Relaxed surfaces of FeTeSe (Pmn21)

Miller indices refer to the conventional cell with roughly a = 3.7 Å, b = 5.0 Å, c = 6.0 Å. A slab's termination, or an adsorbate's site, needn't be the most stable one. Unless it was free, the lattice is the bulk crystal's, which may come from another functional.

A (012) slab (20 Fe, 20 Se and 20 Te atoms), relaxed in r2SCAN+rVV10 with the first 14 atoms held:
60
Lattice="7.4536 0 0 0 11.6427 0 0 0 27.1053" pbc="T T F"
Fe 1.863 8.141 12.268
Fe 5.59 8.141 12.268
Te 0 11.571 13.403
Te 3.727 11.571 13.403
Se 1.863 2.778 13.492
Se 5.59 2.778 13.492
Fe 0 4.35 13.487
Fe 3.727 4.35 13.487
Te 1.863 6.015 13.562
Te 5.59 6.015 13.562
Se 0 8.876 13.658
Se 3.727 8.876 13.658
Fe 1.863 0.778 14.837
Fe 5.59 0.778 14.837
Te 1.863 8.947 7.972
Te 0.021 3.046 8.151
Te 3.706 3.046 8.151
Te 5.59 9.003 8.208
Se 1.863 5.856 8.348
Se 5.59 5.867 8.421
Fe 3.748 7.332 8.445
Fe 7.432 7.332 8.445
Se 3.838 0.321 8.52
Se 7.343 0.321 8.52
Fe 1.863 11.13 9.171
Fe 5.59 3.846 9.69
Fe 1.863 3.872 9.7
Te 3.728 7.298 10.829
Te 7.452 7.298 10.829
Se 5.59 10.099 10.845
Fe 0.011 0.035 10.894
Fe 3.716 0.035 10.894
Te 1.863 1.755 10.941
Te 5.59 1.729 10.971
Se 0.001 4.578 11.084
Se 3.725 4.578 11.084
Se 1.863 10.157 11.139
Te 0.002 4.197 15.999
Te 3.724 4.197 15.999
Te 5.59 10.293 15.997
Se 1.863 7.045 16.088
Se 5.59 7.022 16.066
Fe 3.752 8.612 16.094
Fe 7.429 8.612 16.094
Se 0.002 1.509 16.222
Se 3.725 1.509 16.222
Te 1.863 10.282 16.204
Fe 1.863 5.072 17.43
Fe 5.59 5.071 17.372
Fe 5.59 9.741 18.271
Fe 0.015 1.198 18.464
Fe 3.711 1.198 18.464
Se 1.863 11.436 18.638
Te 0.091 8.394 18.651
Te 3.636 8.394 18.651
Se 3.773 5.761 18.818
Se 7.407 5.761 18.818
Te 1.863 2.926 18.945
Te 5.59 2.999 18.943
Se 5.59 0.016 19.345

A (110) slab (10 Fe, 10 Se and 10 Te atoms), relaxed in r2SCAN+rVV10:
30
Lattice="5.9931 0 0 0 6.2288 0 0 0 27.5127" pbc="T T F"
Te 5.186 1.132 7.122
Se 3.857 4.293 7.287
Fe 5.918 3.383 7.917
Fe 3.076 0.117 8.004
Te 2.192 2.458 8.349
Se 0.832 5.579 8.382
Se 3.818 0.158 10.151
Te 5.178 3.247 10.173
Fe 5.974 5.526 10.741
Fe 2.987 2.289 10.809
Se 0.811 1.482 11.42
Te 2.188 4.595 11.416
Se 3.792 2.335 13.106
Te 5.187 5.457 13.106
Fe 5.979 1.516 13.721
Fe 2.982 4.519 13.792
Te 2.19 0.578 14.407
Se 0.796 3.7 14.407
Te 5.185 1.44 16.097
Se 3.808 4.554 16.092
Fe 5.983 3.746 16.704
Fe 2.978 0.509 16.772
Te 2.182 2.789 17.339
Se 0.822 5.877 17.362
Se 3.828 0.457 19.13
Te 5.188 3.577 19.164
Fe 0.079 5.918 19.509
Fe 2.922 2.653 19.595
Se 0.861 1.742 20.225
Te 2.189 4.903 20.391

A (012) slab (10 Fe, 10 Se and 10 Te atoms), relaxed in r2SCAN+rVV10 with the first 12 atoms held:
30
Lattice="3.7268 0 0 0 11.6427 0 0 0 25.9263" pbc="T T F"
Te 0 7.292 10.834
Fe 0 0.071 10.918
Se 1.863 10.141 10.923
Te 1.863 1.736 10.993
Se 0 4.597 11.089
Fe 1.863 8.141 12.268
Te 0 11.571 13.403
Se 1.863 2.778 13.492
Fe 0 4.35 13.487
Te 1.863 6.015 13.562
Se 0 8.876 13.658
Fe 1.863 0.778 14.837
Te 1.863 8.889 7.85
Te 0 3.184 8.135
Se 0 0.423 8.44
Se 1.863 5.851 8.387
Fe 0 7.275 8.418
Fe 1.863 11.072 8.969
Fe 1.863 3.869 9.709
Te 0 4.22 15.995
Se 1.863 7.053 16.055
Fe 0 8.62 16.073
Se 0 1.529 16.195
Te 1.863 10.296 16.191
Fe 1.863 5.085 17.405
Fe 0 1.269 18.415
Te 0 8.412 18.557
Se 1.863 11.522 18.625
Se 0 5.84 18.82
Te 1.863 3.011 18.93

A (001) slab (6 Fe, 6 Se and 6 Te atoms), relaxed in r2SCAN+rVV10 with the first 8 atoms held:
18
Lattice="3.7268 0 0 0 4.9909 0 0 0 30.8485" pbc="T T F"
Se 1.863 2.334 11.732
Te 0 4.836 13.123
Fe 1.863 1.312 13.915
Se 0 2.657 14.729
Te 1.863 0.155 16.12
Fe 0 3.679 16.912
Se 1.863 2.334 17.725
Te 0 4.836 19.116
Te 0 4.962 6.975
Fe 1.863 1.32 8.036
Se 0 2.651 8.735
Te 1.863 0.14 10.12
Fe 0 3.685 10.912
Fe 1.863 1.317 19.915
Se 0 2.651 20.706
Te 1.863 0.157 22.186
Fe 0 3.574 22.798
Se 1.863 2.374 23.675

A (011) slab (8 Fe, 8 Se and 8 Te atoms), relaxed in r2SCAN+rVV10 with the first 10 atoms held:
24
Lattice="3.7268 0 0 0 7.7991 0 0 0 28.5786" pbc="T T F"
Fe 0 5.551 11.478
Fe 1.863 1.733 11.577
Te 1.863 7.098 12.098
Se 0 1.969 13.131
Te 0 4.597 13.778
Se 1.863 7.258 14.8
Fe 0 0.945 15.314
Fe 1.863 4.927 15.412
Te 1.863 2.492 15.933
Se 0 5.163 16.966
Se 1.863 0.805 7.183
Fe 0 2.26 7.702
Fe 1.863 6.436 7.952
Te 1.863 3.932 8.055
Se 0 6.546 9.299
Te 0 1.428 9.954
Se 1.863 4.061 10.941
Te 0 7.777 17.628
Se 1.863 2.672 18.624
Fe 0 4.118 19.083
Fe 1.863 0.378 19.246
Te 1.863 5.738 20.011
Se 0 0.657 20.83
Te 0 3.194 21.386

A (001) slab (12 Fe, 12 Se and 12 Te atoms), relaxed in r2SCAN+rVV10 with the first 20 atoms held:
36
Lattice="3.7268 0 0 0 9.9818 0 0 0 33.0528" pbc="T T F"
Te 0 4.836 12.331
Te 0 9.827 12.331
Fe 1.863 1.312 13.123
Fe 1.863 6.303 13.123
Se 0 2.657 13.937
Se 0 7.648 13.937
Te 1.863 0.155 15.327
Te 1.863 5.145 15.327
Fe 0 3.679 16.12
Fe 0 8.67 16.12
Se 1.863 2.334 16.933
Se 1.863 7.325 16.933
Te 0 4.836 18.324
Te 0 9.827 18.324
Fe 1.863 1.312 19.116
Fe 1.863 6.303 19.116
Se 0 2.657 19.93
Se 0 7.648 19.93
Te 1.863 0.155 21.32
Te 1.863 5.145 21.32
Se 0 2.656 7.869
Fe 1.863 2.149 8.91
Te 1.863 9.685 8.966
Te 1.863 5.185 9.195
Fe 0 3.678 10.12
Fe 0 8.599 10.265
Se 1.863 7.276 10.971
Se 1.863 2.442 11.08
Fe 0 3.64 22.085
Fe 0 8.656 22.129
Se 1.863 2.311 22.869
Se 1.863 7.309 22.886
Te 0 9.731 24.392
Te 0 4.61 24.492
Fe 1.863 6.382 24.916
Se 0 7.508 25.833
